Relaxed surfaces of La3AlO6 (Cmc21)

Miller indices refer to the conventional cell with roughly a = 9.4 Å, b = 11.8 Å, c = 5.7 Å. A slab's termination, or an adsorbate's site, needn't be the most stable one. Unless it was free, the lattice is the bulk crystal's, which may come from another functional.

A (110) slab (4 Al, 12 La and 24 O atoms), relaxed in r2SCAN:
40
Lattice="5.6372 0 0 0 7.5259 0 0 0 29.5516" pbc="T T F"
La 0.289 3.75 8.176
O 0.887 6.04 8.161
O 1.065 1.597 8.346
Al 0.366 0.056 8.908
O 4.28 0.191 9.251
O 4.27 3.791 9.642
La 2.927 5.833 9.739
O 1.472 3.926 10.069
La 2.76 1.899 10.266
O 1.284 7.416 10.481
La 5.561 3.887 11.898
O 4.021 5.946 11.857
O 4.266 1.922 12.177
O 1.442 2.099 12.356
La 0.11 0.151 12.557
O 1.394 5.553 13.207
Al 3.151 5.722 13.399
O 4.003 4.272 14.002
La 2.922 2.11 14.141
O 3.756 7.045 14.425
O 0.937 0.481 15.127
La 0.103 5.416 15.41
O 1.184 3.254 15.549
Al 0.332 1.804 16.153
O 4.213 1.973 16.345
La 2.929 7.375 16.994
O 4.261 5.427 17.196
O 1.447 5.604 17.375
O 1.202 1.58 17.695
La 2.743 3.639 17.654
O 4.103 0.11 19.07
La 5.579 5.627 19.285
O 4.29 3.6 19.483
La 0.109 1.693 19.812
O 1.451 3.734 19.909
O 1.462 7.335 20.3
Al 3.185 7.47 20.643
O 3.883 5.929 21.206
O 3.705 1.486 21.391
La 3.108 3.776 21.376

A (221) slab (8 Al, 24 La and 48 O atoms), relaxed in r2SCAN with the first 35 atoms held:
80
Lattice="7.5259 0 0 1.6969 13.4488 0 0 0 27.2313" pbc="T T F"
O 3.586 8.534 11.31
O 7.699 8.105 11.499
O 5.637 4.986 11.597
La 1.829 9.987 11.808
Al 1.78 3.429 11.972
La 3.632 6.234 12.04
O 7.263 11.419 11.969
La 3.814 13.211 12.021
O 7.053 0.615 12.279
La 5.591 9.446 12.271
La 5.409 2.807 12.509
La 7.394 6.03 12.723
O 3.783 10.983 12.715
O 4.288 0.558 12.765
Al 7.443 12.972 12.808
O 3.238 3.809 12.936
O 0.473 3.389 13.185
O 5.44 7.263 13.265
O 1.96 6.758 13.967
O 1.524 9.71 14.201
O 3.586 13.26 14.383
O 7.699 12.831 14.572
O 5.637 9.711 14.67
La 7.658 1.264 14.881
O 5.566 2.696 15.042
Al 1.78 8.155 15.046
La 2.117 4.487 15.095
La 3.632 10.96 15.113
La 3.894 0.723 15.345
O 7.053 5.341 15.353
La 5.409 7.532 15.583
O 2.086 2.26 15.788
O 4.288 5.284 15.838
La 7.394 10.756 15.796
Al 5.746 4.249 15.881
O 3.961 10.733 8.167
O 3.596 3.68 8.28
O 1.657 0.306 8.364
O 5.585 0.1 8.603
O 7.563 3.504 8.682
La 1.738 5.013 8.84
La 3.649 1.458 8.942
O 7.36 6.582 8.999
La 3.716 8.707 8.963
Al 3.564 12.147 9.061
La 5.556 4.692 9.181
O 1.3 9.272 9.369
La 7.078 11.486 9.403
La 7.388 1.324 9.503
O 3.7 6.289 9.599
Al 7.478 8.169 9.729
O 6.013 9.217 9.734
O 5.031 12.493 10.097
O 5.369 2.504 10.284
O 2.243 12.022 10.279
O 1.976 2.049 10.921
O 1.547 5.025 11.243
O 3.192 8.539 16.136
O 7.98 8.058 16.266
O 5.436 11.953 16.484
O 1.875 11.473 17.177
O 7.388 1.09 17.342
O 1.842 4.521 17.502
O 3.922 1.03 17.741
O 6.043 4.166 17.674
La 7.716 6.089 17.727
La 1.968 2.151 18.147
La 2.099 9.233 18.218
Al 1.721 12.943 18.211
O 5.577 7.295 18.288
La 3.793 5.405 18.402
O 7.065 9.888 18.383
La 5.612 2.029 18.749
Al 5.665 8.967 18.674
La 5.423 12.219 18.708
O 2.013 7.03 18.83
O 4.281 9.892 19.02
O 3.295 13.262 18.996
O 7.705 13.071 19.123
O 3.759 3.343 19.357
